Relaxed crystal structures

Ca2Co2NiGe5 (Ibam), relaxed in r2SCAN:
{"group": "Ibam", "cell": {"a": 9.63, "b": 11.993, "c": 5.665}, "sites": [["Ca", "8j", 0.2676, 0.3609, 0], ["Co", "8j", 0.0954, 0.1386, 0], ["Ni", "4b", 0.5, 0, 0.25], ["Ge", "4a", 0, 0, 0.25], ["Ge", "8g", 0, 0.2781, 0.25], ["Ge", "8j", 0.331, 0.0948, 0]]}

Ca2MnCo2Ge5 (Ibam), relaxed in r2SCAN:
{"group": "Ibam", "cell": {"a": 9.789, "b": 12.173, "c": 5.709}, "sites": [["Ca", "8j", 0.2697, 0.3611, 0], ["Co", "8j", 0.0877, 0.1406, 0], ["Mn", "4b", 0.5, 0, 0.25], ["Ge", "4a", 0, 0, 0.25], ["Ge", "8g", 0, 0.2792, 0.25], ["Ge", "8j", 0.3181, 0.0992, 0]]}

Ca2Co3Ge5 (C2/c), relaxed in r2SCAN:
{"group": "C2/c", "cell": {"a": 11.284, "b": 12.039, "c": 5.677, "beta": 122.08}, "sites": [["Ca", "8f", 0.2659, 0.3603, 0.2707], ["Co", "8f", 0.0935, 0.1389, 0.0714], ["Co", "4e", 0, 0.5075, 0.25], ["Ge", "4e", 0, 0.0065, 0.25], ["Ge", "4e", 0, 0.2714, 0.25], ["Ge", "4e", 0, 0.7169, 0.25], ["Ge", "8f", 0.331, 0.091, 0.3355]]}
